Relaxed structures from a DFT study of an adatom of Se on free-standing monolayer GeSe (puckered)

They can include metastable forms and reference structures, such as a clean host or a free molecule. Learned potentials proposed many of the starting structures, and made any amorphous part.

A slab (Ge50Se51, charge +2), relaxed in r2SCAN+rVV10:
101
Lattice="18.8253 0 0 0 23.1651 0 0 0 19" pbc="T T F"
Ge 0.066 18.331 7.512
Ge 14.975 0.109 7.603
Ge 11.236 4.648 7.603
Ge 14.998 4.683 7.613
Ge 3.795 18.428 7.602
Ge 0.056 23.132 7.571
Ge 7.532 23.143 7.634
Ge 11.24 23.162 7.597
Ge 3.812 0.081 7.703
Se 13.134 2.919 7.697
Ge 7.543 4.647 7.678
Ge 18.812 4.667 7.695
Ge 0.015 9.188 7.699
Ge 3.763 9.161 7.697
Ge 7.466 9.152 7.695
Ge 11.277 9.239 7.674
Ge 15.048 9.227 7.66
Ge 0.01 13.774 7.652
Ge 3.79 13.803 7.676
Ge 7.55 13.831 7.684
Ge 11.286 13.804 7.68
Ge 15.068 13.781 7.663
Se 1.926 16.655 7.75
Ge 7.549 18.506 7.666
Ge 11.338 18.544 7.696
Ge 15.094 18.461 7.686
Se 13.196 21.474 7.75
Se 16.965 21.481 7.681
Se 5.66 2.898 7.788
Se 9.391 2.888 7.778
Se 16.908 2.954 7.762
Ge 3.744 4.565 7.757
Se 9.389 7.492 7.777
Se 13.158 7.5 7.779
Se 16.931 7.482 7.804
Se 1.902 12.074 7.825
Se 13.166 12.08 7.824
Se 16.949 12.054 7.819
Se 5.68 16.743 7.813
Se 16.946 16.715 7.794
Se 9.404 21.393 7.763
Se 1.92 21.479 7.797
Se 5.619 21.458 7.825
Se 1.796 2.823 7.905
Se 1.892 7.44 7.869
Se 5.591 7.364 7.857
Se 5.679 12.103 7.855
Se 9.407 12.078 7.858
Se 9.464 16.823 7.857
Se 13.227 16.8 7.897
Ge 17.116 20.526 9.853
Se 14.975 0.684 10.032
Se 0.115 18.987 10.014
Se 7.558 0.551 10.099
Se 11.28 0.562 10.062
Se 18.669 0.634 10.056
Se 11.276 5.191 10.076
Se 15.02 5.178 10.091
Se 3.775 9.778 10.15
Se 15.048 9.772 10.133
Se 0.012 14.381 10.118
Se 3.789 14.413 10.139
Se 11.31 14.432 10.144
Se 15.08 14.38 10.134
Se 7.565 14.466 10.14
Se 3.776 19.061 10.069
Se 7.538 19.119 10.124
Se 11.367 19.204 10.144
Se 3.814 0.702 10.183
Ge 9.412 2.293 10.239
Ge 13.069 2.382 10.162
Ge 16.751 2.479 10.203
Se 7.548 5.178 10.16
Se 18.776 5.202 10.154
Ge 9.423 6.939 10.246
Ge 13.14 6.926 10.238
Se 7.507 9.727 10.159
Se 0.006 9.757 10.159
Se 11.287 9.764 10.151
Ge 1.901 16.098 10.236
Se 15.142 19.233 10.219
Ge 1.967 20.809 10.242
Ge 9.405 20.878 10.24
Ge 13.15 21.019 10.227
Ge 5.774 2.352 10.259
Se 3.71 5.032 10.255
Ge 5.646 6.838 10.31
Ge 1.862 6.878 10.332
Ge 16.884 6.939 10.266
Ge 1.889 11.496 10.292
Ge 5.657 11.494 10.315
Ge 9.391 11.468 10.317
Ge 13.169 11.499 10.291
Ge 16.942 11.486 10.289
Ge 13.208 16.105 10.344
Ge 16.963 16.087 10.274
Ge 5.667 16.165 10.283
Ge 9.444 16.187 10.313
Ge 5.649 20.815 10.277
Ge 2.139 2.573 10.356
Se 17.721 22.151 11.488

A slab (Ge50Se51, charge +2), relaxed in r2SCAN+rVV10:
101
Lattice="18.8253 0 0 0 23.1651 0 0 0 19" pbc="T T F"
Ge 0.011 18.411 7.209
Ge 15.05 18.411 7.211
Ge 3.766 18.496 7.229
Ge 7.531 18.502 7.217
Ge 11.294 18.495 7.229
Ge 0.004 0.041 7.335
Ge 15.057 0.041 7.336
Ge 3.752 0.063 7.327
Ge 7.531 0.059 7.311
Ge 11.309 0.063 7.328
Ge -0.001 13.784 7.329
Ge 3.768 13.772 7.302
Ge 7.53 13.777 7.297
Ge 11.293 13.772 7.303
Ge 15.061 13.785 7.329
Ge 7.53 4.647 7.436
Se 1.893 16.726 7.378
Se 13.168 16.726 7.378
Se 16.943 16.694 7.358
Se 5.649 16.765 7.372
Se 9.412 16.765 7.372
Se 1.876 21.457 7.394
Se 5.633 21.492 7.36
Se 9.428 21.493 7.362
Se 13.185 21.457 7.395
Se 5.636 2.914 7.506
Se 9.425 2.914 7.505
Se 1.825 2.974 7.53
Se 13.235 2.974 7.532
Ge 3.763 4.673 7.49
Ge 11.298 4.674 7.492
Ge 15.073 9.124 7.484
Ge 18.812 9.125 7.484
Ge 3.74 9.19 7.499
Ge 7.531 9.221 7.492
Ge 11.321 9.189 7.498
Se 5.647 12.041 7.481
Se 9.414 12.042 7.482
Se 1.879 12.054 7.495
Se 13.182 12.055 7.496
Se 16.943 12.067 7.515
Se 5.638 7.492 7.604
Se 9.423 7.491 7.605
Se 16.943 21.46 7.597
Se 16.943 3.076 7.738
Ge 15.129 4.692 7.692
Ge 18.757 4.692 7.691
Se 16.943 7.345 7.677
Se 1.862 7.417 7.659
Se 13.198 7.416 7.661
Se 7.53 14.451 9.742
Se 0.055 18.995 9.733
Se 15.006 18.995 9.734
Se 3.761 19.119 9.689
Se 7.53 19.141 9.68
Se 11.3 19.119 9.69
Se 0.164 0.496 9.776
Se 7.53 0.543 9.8
Se 14.898 0.495 9.777
Se 3.749 0.606 9.81
Se 11.312 0.607 9.811
Se 0.008 14.432 9.781
Se 3.783 14.435 9.752
Se 11.277 14.435 9.754
Se 15.053 14.433 9.781
Ge 1.904 16.148 9.85
Ge 5.654 16.189 9.836
Ge 9.406 16.189 9.837
Ge 16.943 16.151 9.84
Ge 16.943 20.432 9.768
Ge 5.643 20.865 9.805
Ge 9.418 20.865 9.806
Se 7.53 5.166 9.916
Se 3.765 9.821 9.941
Se 7.53 9.816 9.939
Se 11.296 9.821 9.941
Se 15.063 9.801 9.92
Se 18.823 9.801 9.92
Ge 13.157 16.149 9.85
Ge 1.897 20.882 9.857
Ge 13.164 20.882 9.858
Ge 5.662 2.295 9.958
Ge 9.398 2.296 9.958
Ge 1.871 2.373 9.98
Ge 13.191 2.373 9.981
Se 3.771 5.157 9.973
Se 11.29 5.157 9.975
Ge 1.875 11.545 9.985
Ge 13.185 11.545 9.986
Ge 16.943 11.534 9.999
Ge 5.649 11.556 9.979
Ge 9.412 11.556 9.979
Se 0.011 5.206 10.148
Se 15.05 5.206 10.149
Ge 5.655 6.898 10.078
Ge 9.406 6.898 10.079
Ge 1.913 6.922 10.162
Ge 13.148 6.922 10.163
Ge 16.943 6.932 10.188
Ge 16.943 0.818 11.244
Se 16.944 21.547 11.791

A slab (Ge50Se51), relaxed in r2SCAN+rVV10:
101
Lattice="18.8253 0 0 0 23.1651 0 0 0 19" pbc="T T F"
Ge 0.001 9.209 7.132
Ge 3.77 9.213 7.128
Ge 7.531 9.226 7.127
Ge 11.29 9.213 7.129
Ge 15.059 9.209 7.133
Ge 7.531 4.539 7.193
Ge 3.784 4.57 7.18
Ge 11.277 4.569 7.181
Ge 15.062 4.583 7.206
Ge 18.823 4.583 7.206
Ge 0.007 13.855 7.163
Ge 3.774 13.86 7.159
Ge 7.53 13.871 7.164
Ge 11.285 13.86 7.161
Ge 15.053 13.855 7.164
Ge 0.004 18.457 7.223
Ge 15.053 18.458 7.232
Se 1.886 7.486 7.277
Se 5.655 7.492 7.267
Se 9.406 7.492 7.267
Se 13.174 7.486 7.278
Se 16.943 7.482 7.284
Se 1.893 12.128 7.271
Se 5.657 12.135 7.274
Se 9.403 12.134 7.275
Se 13.166 12.128 7.272
Se 16.942 12.131 7.27
Se 16.942 16.729 7.334
Ge 3.754 18.534 7.296
Ge 7.53 18.548 7.295
Ge 11.307 18.535 7.299
Ge 3.747 23.12 7.325
Ge 7.531 23.109 7.3
Ge 11.314 23.118 7.324
Se 5.647 2.822 7.382
Se 9.415 2.822 7.383
Se 1.89 2.861 7.352
Se 13.171 2.86 7.353
Se 16.943 2.863 7.413
Se 1.896 16.758 7.35
Se 5.642 16.818 7.386
Se 9.418 16.818 7.388
Se 13.163 16.758 7.355
Ge 15.068 23.145 7.414
Ge 18.818 23.147 7.416
Se 1.851 21.407 7.519
Se 5.635 21.391 7.452
Se 9.425 21.39 7.452
Se 13.21 21.405 7.519
Se 16.944 21.413 7.704
Se 0.01 5.215 9.649
Se 3.778 5.215 9.621
Se 7.53 5.202 9.626
Se 11.284 5.213 9.622
Se 15.051 5.215 9.649
Se 0.004 9.809 9.584
Se 3.773 9.808 9.583
Se 7.53 9.808 9.584
Se 11.287 9.808 9.584
Se 15.057 9.809 9.585
Se 0.007 14.394 9.63
Se 3.779 14.405 9.625
Se 7.53 14.432 9.629
Se 11.28 14.404 9.627
Se 15.053 14.394 9.631
Se 7.53 0.549 9.746
Ge 1.898 6.941 9.743
Ge 5.658 6.937 9.73
Ge 9.404 6.937 9.731
Ge 13.163 6.94 9.744
Ge 1.889 11.532 9.724
Ge 5.652 11.533 9.729
Ge 9.408 11.533 9.729
Ge 13.171 11.531 9.726
Ge 16.943 11.532 9.724
Se 0.043 18.915 9.724
Se 15.016 18.917 9.733
Se 3.756 0.578 9.761
Se 11.304 0.576 9.761
Se 0.04 0.669 9.813
Se 15.024 0.664 9.811
Ge 1.912 2.375 9.831
Ge 13.15 2.372 9.832
Ge 16.943 6.938 9.751
Ge 1.894 16.113 9.796
Ge 5.646 16.147 9.818
Ge 9.414 16.147 9.82
Ge 13.166 16.112 9.8
Ge 16.943 16.112 9.79
Se 3.745 19.069 9.768
Se 7.529 19.079 9.76
Se 11.315 19.07 9.771
Ge 5.652 2.286 9.854
Ge 9.41 2.285 9.855
Ge 16.943 2.366 9.893
Ge 16.942 20.417 9.948
Ge 5.635 20.804 9.905
Ge 9.424 20.804 9.905
Ge 1.84 20.777 9.965
Ge 13.219 20.78 9.967
Se 16.958 21.459 11.873

A slab (Ge50Se51), relaxed in r2SCAN+rVV10:
101
Lattice="18.8253 0 0 0 23.1651 0 0 0 19" pbc="T T F"
Ge 3.729 4.537 7.208
Ge 11.331 4.537 7.207
Ge 15.161 4.484 7.159
Ge 18.725 4.484 7.159
Ge 7.53 4.577 7.217
Ge 3.747 9.199 7.183
Ge 7.53 9.187 7.169
Ge 11.314 9.2 7.183
Ge 15.065 9.192 7.179
Ge 18.821 9.192 7.18
Ge 0.001 13.85 7.224
Ge 15.061 13.849 7.223
Ge 3.768 13.865 7.224
Ge 7.531 13.889 7.232
Ge 11.294 13.865 7.224
Ge 3.778 0 7.334
Ge 11.283 0 7.334
Se 1.878 7.479 7.344
Se 5.638 7.468 7.31
Se 9.423 7.469 7.31
Se 13.183 7.479 7.343
Se 16.943 7.472 7.307
Se 1.889 12.135 7.339
Se 13.173 12.135 7.339
Se 16.943 12.129 7.34
Ge 0.004 18.49 7.302
Ge 3.76 18.55 7.31
Ge 7.531 18.542 7.311
Ge 15.058 18.49 7.301
Ge 11.301 18.55 7.31
Ge 7.53 23.131 7.308
Ge 0.004 0.075 7.381
Ge 15.057 0.073 7.379
Se 1.855 2.79 7.379
Se 5.649 2.845 7.379
Se 9.412 2.845 7.378
Se 13.205 2.79 7.379
Se 16.943 2.812 7.43
Se 5.654 12.153 7.35
Se 9.407 12.153 7.35
Se 1.874 16.796 7.428
Se 5.638 16.814 7.413
Se 9.423 16.814 7.412
Se 13.187 16.797 7.427
Se 16.944 16.772 7.418
Se 1.877 21.447 7.469
Se 5.645 21.409 7.467
Se 9.416 21.41 7.468
Se 13.184 21.446 7.469
Se 16.943 21.487 7.659
Se 11.31 5.166 9.649
Se 15.075 5.15 9.64
Se 18.811 5.15 9.64
Se 0 9.797 9.642
Se 3.771 9.8 9.64
Se 7.531 9.783 9.625
Se 11.291 9.801 9.639
Se 15.061 9.797 9.641
Se 3.751 5.165 9.651
Se 7.53 5.195 9.663
Se 0.002 14.406 9.695
Se 3.77 14.433 9.691
Se 11.292 14.434 9.69
Se 15.059 14.407 9.694
Se 7.531 14.468 9.692
Se 0.186 0.495 9.811
Se 14.874 0.496 9.808
Se 3.771 0.624 9.779
Se 7.53 0.575 9.751
Se 11.29 0.624 9.779
Ge 1.837 6.874 9.807
Ge 5.626 6.903 9.769
Ge 9.435 6.903 9.768
Ge 13.224 6.874 9.806
Ge 16.943 6.866 9.777
Ge 1.881 11.514 9.792
Ge 5.654 11.512 9.796
Ge 9.407 11.512 9.796
Ge 13.18 11.514 9.791
Ge 16.943 11.511 9.796
Se 0.044 19.035 9.819
Se 15.018 19.034 9.819
Se 3.751 19.106 9.764
Se 7.531 19.085 9.776
Se 11.311 19.106 9.765
Ge 16.943 20.482 9.835
Ge 5.666 2.325 9.851
Ge 9.394 2.325 9.851
Ge 1.882 2.406 9.858
Ge 13.18 2.406 9.857
Ge 1.886 16.124 9.87
Ge 13.176 16.125 9.868
Ge 16.943 16.113 9.867
Ge 5.643 16.183 9.855
Ge 9.419 16.183 9.855
Ge 5.652 20.824 9.916
Ge 9.409 20.824 9.916
Ge 1.911 20.902 9.931
Ge 13.151 20.901 9.931
Ge 16.942 0.9 11.202
Se 16.941 21.64 11.841

A slab (Ge50Se51, charge +1, net moment 1 μB), relaxed in r2SCAN+rVV10:
101
Lattice="18.8253 0 0 0 23.1651 0 0 0 19" pbc="T T F"
Ge 0.001 4.598 7.187
Ge 3.789 4.583 7.174
Ge 7.534 4.559 7.187
Ge 11.279 4.584 7.173
Ge 15.066 4.598 7.186
Ge 0.006 9.235 7.217
Ge 3.773 9.239 7.214
Ge 7.533 9.242 7.221
Ge 11.295 9.239 7.213
Ge 15.062 9.236 7.217
Se 5.653 2.831 7.347
Se 9.415 2.831 7.347
Se 1.891 2.863 7.286
Se 13.176 2.863 7.287
Se 1.891 7.504 7.301
Se 5.654 7.503 7.286
Se 9.413 7.503 7.285
Se 13.177 7.504 7.3
Se 16.947 7.501 7.303
Ge 0.011 13.857 7.313
Ge 3.785 13.859 7.315
Ge 7.534 13.87 7.316
Ge 11.282 13.858 7.314
Ge 15.058 13.856 7.313
Ge 0.017 18.431 7.348
Ge 15.051 18.429 7.345
Ge 3.754 23.112 7.347
Ge 7.534 23.097 7.326
Ge 11.314 23.112 7.347
Se 16.947 2.868 7.365
Se 1.9 12.129 7.392
Se 5.665 12.126 7.404
Se 9.402 12.126 7.404
Se 13.169 12.128 7.392
Se 16.947 12.128 7.389
Ge 3.758 18.526 7.425
Ge 7.534 18.548 7.433
Ge 11.31 18.525 7.424
Se 1.908 16.737 7.481
Se 13.16 16.736 7.479
Se 16.947 16.708 7.454
Se 5.649 16.815 7.528
Se 9.419 16.815 7.528
Se 5.637 21.379 7.505
Se 9.431 21.378 7.505
Ge 0.003 23.155 7.453
Ge 15.063 23.155 7.452
Se 1.853 21.407 7.576
Se 13.215 21.407 7.576
Se 16.946 21.414 7.711
Se 3.773 5.188 9.639
Se 7.534 5.195 9.643
Se 11.294 5.189 9.638
Se 0.016 5.195 9.652
Se 15.052 5.195 9.652
Ge 5.654 6.923 9.742
Ge 9.414 6.923 9.742
Se 0.007 9.779 9.69
Se 3.775 9.775 9.691
Se 7.534 9.761 9.701
Se 11.293 9.775 9.691
Se 15.061 9.779 9.69
Se 3.759 0.622 9.78
Se 7.534 0.578 9.768
Se 11.308 0.622 9.78
Se 0.033 0.706 9.85
Se 15.033 0.708 9.848
Ge 5.662 2.327 9.825
Ge 9.407 2.327 9.825
Ge 1.916 2.414 9.768
Ge 13.151 2.415 9.769
Ge 1.9 6.925 9.759
Ge 13.168 6.926 9.758
Ge 16.947 6.92 9.76
Ge 1.893 11.504 9.845
Ge 13.175 11.504 9.845
Ge 16.947 11.505 9.843
Se 0.012 14.381 9.785
Se 3.785 14.395 9.787
Se 7.534 14.425 9.786
Se 11.282 14.394 9.786
Se 15.056 14.381 9.785
Se 0.041 18.944 9.843
Se 15.026 18.942 9.84
Ge 16.946 2.422 9.854
Ge 5.658 11.497 9.856
Ge 9.41 11.496 9.856
Ge 1.9 16.105 9.94
Ge 13.168 16.104 9.939
Ge 16.946 16.101 9.926
Se 3.743 19.098 9.89
Se 7.534 19.116 9.892
Se 11.326 19.097 9.89
Ge 5.652 16.145 9.972
Ge 9.417 16.145 9.971
Ge 16.946 20.45 9.961
Ge 1.843 20.816 10.039
Ge 5.634 20.842 9.978
Ge 9.434 20.841 9.978
Ge 13.225 20.815 10.039
Se 16.941 21.614 11.827

A slab (Ge50Se51, charge +1, net moment 1 μB), relaxed in r2SCAN+rVV10:
101
Lattice="18.8253 0 0 0 23.1651 0 0 0 19" pbc="T T F"
Ge 3.769 13.815 7.245
Ge 7.53 13.834 7.246
Ge 11.292 13.816 7.245
Ge 0.007 18.441 7.224
Ge 15.054 18.441 7.224
Ge 3.761 18.516 7.236
Ge 7.53 18.518 7.23
Ge 11.3 18.516 7.236
Ge 0.007 0.041 7.307
Ge 3.766 0.031 7.293
Ge 7.531 0.013 7.273
Ge 11.295 0.03 7.292
Ge 15.053 0.04 7.306
Ge 3.754 4.615 7.331
Ge 7.531 4.616 7.311
Ge 11.307 4.615 7.331
Ge 3.749 9.193 7.326
Ge 7.531 9.202 7.317
Ge 11.312 9.193 7.326
Ge 15.066 9.154 7.316
Ge 18.82 9.154 7.316
Ge 0 13.81 7.258
Ge 15.061 13.81 7.258
Se 1.844 2.893 7.433
Se 5.644 2.883 7.424
Se 9.418 2.883 7.423
Se 13.217 2.894 7.432
Ge 15.134 4.611 7.426
Ge 18.753 4.611 7.427
Se 1.885 12.09 7.405
Se 5.652 12.098 7.404
Se 9.409 12.098 7.404
Se 13.176 12.091 7.405
Se 16.943 12.091 7.416
Se 16.943 16.725 7.367
Se 1.883 16.754 7.379
Se 5.643 16.786 7.366
Se 9.418 16.786 7.366
Se 13.178 16.754 7.378
Se 1.877 21.447 7.393
Se 13.184 21.446 7.393
Se 5.638 21.451 7.379
Se 9.423 21.451 7.379
Se 1.876 7.447 7.498
Se 13.185 7.448 7.498
Se 16.943 7.404 7.491
Se 5.64 7.477 7.454
Se 9.421 7.477 7.454
Se 16.943 2.977 7.581
Se 16.943 21.464 7.589
Se 0.167 0.497 9.74
Se 14.894 0.497 9.738
Se 7.531 0.551 9.742
Se 0.005 14.417 9.716
Se 3.777 14.437 9.701
Se 11.284 14.438 9.701
Se 15.056 14.417 9.717
Se 7.53 14.467 9.696
Se 0.051 19.015 9.741
Se 15.011 19.015 9.741
Se 3.752 19.115 9.691
Se 7.53 19.115 9.691
Se 11.309 19.115 9.691
Se 3.756 0.607 9.758
Se 11.305 0.607 9.758
Se 3.763 5.159 9.8
Se 7.531 5.174 9.777
Se 11.299 5.159 9.799
Se 0.001 9.795 9.763
Se 3.771 9.813 9.775
Se 7.531 9.802 9.768
Se 11.29 9.813 9.775
Se 15.06 9.796 9.763
Ge 1.893 16.137 9.839
Ge 13.168 16.137 9.839
Ge 16.944 16.129 9.836
Ge 5.647 16.192 9.823
Ge 9.414 16.192 9.823
Ge 16.943 20.453 9.765
Ge 5.646 20.845 9.827
Ge 9.415 20.844 9.827
Ge 5.665 2.301 9.882
Ge 9.397 2.301 9.882
Ge 1.877 2.382 9.893
Ge 13.184 2.382 9.893
Se 0 5.19 9.892
Se 15.061 5.19 9.892
Ge 5.644 6.897 9.918
Ge 9.417 6.897 9.918
Ge 1.88 11.529 9.876
Ge 5.653 11.538 9.877
Ge 9.408 11.538 9.877
Ge 13.181 11.529 9.876
Ge 16.943 11.519 9.885
Ge 1.902 20.892 9.858
Ge 13.159 20.892 9.858
Ge 1.887 6.904 9.978
Ge 13.174 6.904 9.978
Ge 16.943 6.91 9.977
Ge 16.943 0.857 11.179
Se 16.942 21.592 11.776

A slab (Ge50Se51, charge +2), relaxed in HSE06:
101
Lattice="18.9911 0 0 0 23.0254 0 0 0 19" pbc="T T F"
Ge -0.001 13.708 7.219
Ge 3.796 13.687 7.177
Ge 7.596 13.683 7.161
Ge 11.397 13.687 7.177
Ge 15.194 13.708 7.219
Ge 0.005 18.327 7.173
Ge 15.187 18.327 7.173
Ge 3.8 18.422 7.182
Ge 7.596 18.43 7.156
Ge 11.393 18.421 7.182
Ge 7.597 0.122 7.325
Se 5.69 11.946 7.327
Se 9.503 11.946 7.327
Se 1.907 16.648 7.3
Se 13.286 16.646 7.3
Se 17.092 16.602 7.282
Se 5.699 16.689 7.275
Se 9.493 16.688 7.275
Ge 3.772 0.118 7.358
Ge 11.422 0.117 7.358
Ge 7.597 4.635 7.407
Ge 3.762 9.124 7.403
Ge 11.43 9.124 7.403
Ge 15.212 9.066 7.417
Ge 18.972 9.066 7.417
Ge 7.596 9.165 7.381
Se 1.892 11.967 7.364
Se 13.3 11.967 7.364
Se 17.092 11.988 7.394
Se 1.88 21.367 7.423
Se 5.673 21.418 7.354
Se 9.521 21.417 7.354
Se 13.313 21.366 7.423
Ge 0.003 0.09 7.46
Ge 15.191 0.089 7.461
Se 5.669 2.91 7.498
Se 9.525 2.91 7.498
Ge 3.778 4.675 7.489
Ge 11.415 4.675 7.489
Se 5.68 7.434 7.514
Se 9.513 7.434 7.514
Se 1.791 2.988 7.561
Se 13.402 2.989 7.56
Se 17.092 3.13 7.646
Se 1.849 7.342 7.588
Se 13.343 7.342 7.588
Se 17.092 7.273 7.648
Se 17.093 21.358 7.654
Ge 15.264 4.716 7.768
Ge 18.92 4.716 7.769
Se 3.823 14.328 9.634
Se 7.596 14.33 9.61
Se 11.369 14.327 9.634
Se 3.807 18.99 9.649
Se 7.596 19.031 9.625
Se 11.386 18.989 9.648
Se 0.014 14.327 9.678
Se 15.179 14.327 9.678
Ge 5.71 16.08 9.727
Ge 9.482 16.079 9.727
Se 0.048 18.85 9.709
Se 15.145 18.848 9.71
Se 3.774 0.64 9.839
Se 7.597 0.574 9.811
Se 11.42 0.64 9.838
Se 3.795 9.767 9.837
Se 7.596 9.767 9.825
Se 11.398 9.768 9.837
Se 15.195 9.764 9.841
Se 18.989 9.764 9.841
Ge 5.697 11.505 9.826
Ge 9.496 11.505 9.826
Ge 1.927 16.041 9.76
Ge 13.265 16.04 9.759
Ge 17.092 16.041 9.754
Ge 17.091 20.27 9.785
Ge 5.695 20.752 9.787
Ge 9.498 20.751 9.787
Se 0.181 0.484 9.907
Se 15.013 0.483 9.908
Se 7.597 5.17 9.879
Ge 1.898 11.504 9.856
Ge 13.295 11.505 9.855
Ge 17.092 11.503 9.881
Ge 1.923 20.741 9.868
Ge 13.27 20.74 9.869
Ge 5.711 2.33 9.958
Ge 9.483 2.331 9.958
Ge 1.881 2.398 10.029
Ge 13.313 2.398 10.029
Se 3.804 5.17 9.961
Se 11.389 5.17 9.961
Ge 5.709 6.91 10
Ge 9.484 6.91 10
Ge 1.936 6.949 10.107
Ge 13.257 6.949 10.107
Se 0.008 5.234 10.197
Se 15.185 5.234 10.197
Ge 17.092 6.973 10.176
Ge 17.093 0.747 11.372
Se 17.096 21.327 11.844

A slab (Ge50Se51, charge +1, net moment 1 μB), relaxed in HSE06:
101
Lattice="18.9911 0 0 0 23.0254 0 0 0 19" pbc="T T F"
Ge 7.596 9.152 7.244
Ge -0.001 13.742 7.202
Ge 3.799 13.747 7.18
Ge 11.391 13.748 7.181
Ge 15.191 13.743 7.203
Ge 7.594 13.767 7.177
Ge 0.001 18.35 7.214
Ge 15.188 18.349 7.217
Ge 3.791 18.439 7.223
Ge 7.595 18.441 7.208
Ge 11.398 18.437 7.225
Ge 3.791 0.068 7.309
Ge 7.596 0.052 7.281
Ge 11.402 0.064 7.312
Ge 3.778 4.604 7.316
Ge 7.597 4.598 7.283
Ge 11.413 4.605 7.319
Ge 3.78 9.145 7.26
Ge 11.411 9.144 7.26
Ge 15.197 9.107 7.265
Ge 18.982 9.107 7.265
Se 1.9 12.018 7.324
Se 5.699 12.027 7.314
Se 9.49 12.027 7.313
Se 13.289 12.019 7.325
Se 17.09 12.021 7.341
Se 17.091 16.628 7.33
Se 1.897 16.67 7.342
Se 5.69 16.708 7.315
Se 9.498 16.706 7.316
Se 13.293 16.668 7.343
Ge 0.004 0.076 7.393
Ge 15.186 0.069 7.39
Se 1.832 2.891 7.432
Se 5.685 2.869 7.402
Se 9.509 2.868 7.403
Se 13.357 2.892 7.438
Ge 15.254 4.631 7.448
Ge 18.924 4.632 7.439
Se 1.885 7.397 7.433
Se 5.687 7.425 7.379
Se 9.505 7.426 7.381
Se 13.306 7.395 7.436
Se 1.882 21.342 7.411
Se 9.511 21.349 7.371
Se 13.307 21.336 7.413
Se 5.681 21.351 7.37
Se 17.088 3.022 7.455
Se 17.089 7.349 7.454
Se 17.091 21.346 7.641
Se 3.813 14.343 9.641
Se 11.376 14.342 9.643
Se 7.594 14.371 9.632
Se 7.596 0.57 9.747
Se 7.596 5.161 9.743
Se 0.001 9.747 9.707
Se 7.595 9.747 9.694
Se 15.189 9.747 9.707
Se 3.804 9.758 9.707
Se 11.385 9.759 9.707
Se 0.008 14.316 9.667
Se 15.183 14.316 9.668
Se 0.045 18.883 9.738
Se 15.147 18.88 9.741
Se 3.791 19.001 9.68
Se 7.594 19.008 9.672
Se 11.398 18.997 9.684
Se 0.174 0.501 9.828
Se 15.016 0.497 9.825
Se 3.782 0.631 9.772
Se 11.409 0.628 9.774
Se 3.795 5.153 9.776
Se 11.396 5.154 9.78
Ge 5.698 6.891 9.85
Ge 1.901 11.48 9.794
Ge 5.702 11.485 9.785
Ge 9.487 11.486 9.784
Ge 13.289 11.481 9.795
Ge 17.09 11.473 9.808
Ge 1.912 16.037 9.794
Ge 13.277 16.036 9.795
Ge 17.091 16.024 9.794
Ge 5.698 16.1 9.764
Ge 9.49 16.099 9.765
Ge 17.09 20.299 9.79
Ge 5.697 20.739 9.814
Ge 9.493 20.738 9.815
Ge 5.713 2.326 9.866
Ge 9.48 2.324 9.867
Ge 1.893 2.407 9.906
Ge 13.299 2.402 9.911
Se 15.193 5.2 9.895
Se 18.988 5.198 9.889
Ge 1.907 6.91 9.921
Ge 9.495 6.892 9.852
Ge 13.283 6.912 9.925
Ge 17.092 6.924 9.948
Ge 1.923 20.773 9.867
Ge 13.266 20.768 9.87
Ge 17.09 0.812 11.269
Se 17.093 21.407 11.823

A slab (Ge50Se51), relaxed in HSE06:
101
Lattice="18.9911 0 0 0 23.0254 0 0 0 19" pbc="T T F"
Ge 0.002 9.157 7.097
Ge 3.805 9.163 7.093
Ge 7.597 9.175 7.095
Ge 11.388 9.164 7.099
Ge 15.191 9.158 7.101
Ge 0.007 13.773 7.127
Ge 3.808 13.781 7.124
Ge 7.597 13.795 7.134
Ge 11.384 13.783 7.135
Ge 15.184 13.775 7.135
Ge 3.817 4.546 7.158
Ge 7.597 4.515 7.169
Ge 11.378 4.546 7.16
Ge -0.001 4.564 7.186
Ge 15.195 4.564 7.187
Se 1.905 7.432 7.225
Se 5.706 7.439 7.216
Se 9.488 7.44 7.218
Se 13.288 7.433 7.23
Se 17.091 7.428 7.234
Se 1.912 12.045 7.213
Se 13.28 12.047 7.222
Se 17.09 12.048 7.215
Se 5.708 12.056 7.223
Se 9.486 12.056 7.228
Ge 0.002 18.346 7.203
Ge 15.186 18.345 7.211
Se 1.906 2.836 7.318
Se 5.697 2.794 7.344
Se 9.498 2.795 7.344
Se 13.288 2.836 7.319
Se 13.279 16.649 7.321
Se 17.091 16.613 7.289
Se 1.913 16.653 7.311
Se 5.692 16.718 7.343
Se 9.501 16.716 7.348
Ge 3.787 18.434 7.278
Ge 11.406 18.432 7.283
Ge 7.597 18.451 7.276
Ge 3.776 22.992 7.316
Ge 7.597 22.977 7.283
Ge 11.418 22.989 7.313
Ge 18.981 0 7.43
Se 17.092 2.841 7.378
Se 5.681 21.257 7.416
Se 9.512 21.255 7.416
Ge 15.205 23.022 7.428
Se 1.862 21.28 7.498
Se 13.332 21.277 7.498
Se 17.094 21.284 7.74
Se 0.004 9.743 9.55
Se 3.806 9.742 9.549
Se 0.011 5.186 9.628
Se 3.813 5.183 9.597
Se 7.597 5.169 9.601
Se 11.381 5.181 9.599
Se 15.183 5.185 9.629
Se 7.596 9.741 9.553
Se 11.386 9.741 9.555
Se 15.19 9.742 9.554
Se 0.01 14.285 9.596
Se 3.813 14.307 9.593
Se 7.595 14.337 9.6
Se 11.377 14.306 9.603
Se 15.185 14.286 9.604
Se 7.597 0.538 9.73
Se 11.404 0.573 9.749
Ge 1.917 6.914 9.694
Ge 5.709 6.908 9.681
Ge 9.485 6.907 9.683
Ge 13.276 6.912 9.698
Ge 17.092 6.911 9.703
Ge 1.906 11.47 9.667
Ge 5.701 11.47 9.678
Ge 9.491 11.469 9.682
Ge 13.287 11.468 9.676
Ge 17.092 11.469 9.669
Ge 17.094 16.004 9.744
Se 0.039 18.78 9.708
Se 15.155 18.782 9.715
Se 7.596 18.961 9.743
Se 3.79 0.575 9.752
Se 0.043 0.686 9.82
Se 15.153 0.682 9.818
Ge 5.703 2.281 9.818
Ge 9.492 2.28 9.817
Ge 1.932 2.384 9.803
Ge 13.263 2.38 9.803
Ge 1.909 16.012 9.754
Ge 13.283 16.01 9.765
Ge 5.694 16.056 9.773
Ge 9.495 16.055 9.779
Se 3.778 18.944 9.751
Se 11.415 18.945 9.755
Ge 17.092 2.387 9.864
Ge 1.857 20.649 9.941
Ge 5.684 20.686 9.87
Ge 9.508 20.687 9.869
Ge 13.336 20.651 9.943
Ge 17.094 20.265 9.962
Se 17.099 21.279 11.907
